Relaxed structures from a DFT study of gaseous RhCp(CO)(PMe3); name: carbonyl(cyclopentadienyl)(trimethylphosphine)rhodium

They can include metastable forms and fragments. An ion may have rearranged or come apart. Learned potentials proposed many of the starting structures.

The neutral form of RhCp(CO)(PMe3) (9 C, 14 H, 1 O, 1 P and 1 Rh atoms, singlet), relaxed in ωB97X-D3(BJ):
26
pbc="F F F"
Rh -0.62 0.9 0.11
C -1.299 -0.001 2.093
C -0.099 0.774 2.323
C -0.387 2.13 2.049
C -1.736 2.186 1.567
C -2.32 0.879 1.672
H -1.407 -1.072 2.267
H 0.845 0.382 2.701
H 0.299 2.97 2.143
H -2.265 3.093 1.272
H -3.348 0.613 1.432
C -0.807 1.633 -1.548
O -0.9 2.065 -2.617
C 2.096 -0.116 -1.742
P 0.613 -0.67 -0.844
C 1.293 -1.902 0.312
C -0.218 -1.712 -2.084
H 1.793 0.568 -2.548
H 2.653 -0.963 -2.171
H 2.744 0.441 -1.05
H 1.933 -1.395 1.047
H 1.883 -2.664 -0.221
H 0.468 -2.391 0.849
H 0.459 -2.475 -2.498
H -1.085 -2.2 -1.616
H -0.588 -1.072 -2.898

The cation of RhCp(CO)(PMe3) (9 C, 14 H, 1 O, 1 P and 1 Rh atoms, charge +1, doublet), relaxed in ωB97X-D3(BJ):
26
pbc="F F F"
Rh -0.428 1.034 0.155
C -1.485 -0.035 1.799
C -0.256 0.542 2.287
C -0.379 1.964 2.219
C -1.619 2.265 1.593
C -2.318 1.026 1.364
H -1.732 -1.096 1.771
H 0.572 -0.005 2.735
H 0.377 2.688 2.524
H -2.004 3.262 1.382
H -3.312 0.924 0.929
C -0.987 1.677 -1.555
O -1.368 2.037 -2.561
C 2.113 -0.112 -1.85
P 0.752 -0.679 -0.801
C 1.519 -1.802 0.392
C -0.256 -1.741 -1.861
H 1.72 0.502 -2.673
H 2.656 -0.972 -2.271
H 2.81 0.5 -1.259
H 2.231 -1.247 1.019
H 2.054 -2.606 -0.135
H 0.749 -2.249 1.037
H 0.354 -2.557 -2.278
H -1.083 -2.168 -1.277
H -0.68 -1.152 -2.687

The anion of RhCp(CO)(PMe3) (9 C, 14 H, 1 O, 1 P and 1 Rh atoms, charge -1, doublet), relaxed in ωB97X-D3(BJ):
26
pbc="F F F"
Rh -0.661 0.94 -0.158
C -1.553 2.288 2.079
C -2.652 1.486 1.682
C -2.23 0.128 1.66
C -0.858 0.095 2.059
C -0.437 1.437 2.309
H -1.545 3.379 2.138
H -3.636 1.852 1.379
H -2.849 -0.738 1.417
H -0.265 -0.805 2.236
H 0.552 1.747 2.65
C -0.754 1.839 -1.756
O -0.584 2.156 -2.877
C 2.373 -0.716 0.005
P 0.752 -0.575 -0.862
C 0.238 -2.343 -0.79
C 1.341 -0.502 -2.596
H 2.904 0.243 -0.09
H 3.006 -1.529 -0.393
H 2.185 -0.89 1.076
H -0.04 -2.588 0.247
H 1.027 -3.036 -1.132
H -0.659 -2.472 -1.415
H 2.049 -1.315 -2.831
H 0.473 -0.557 -3.269
H 1.821 0.473 -2.768
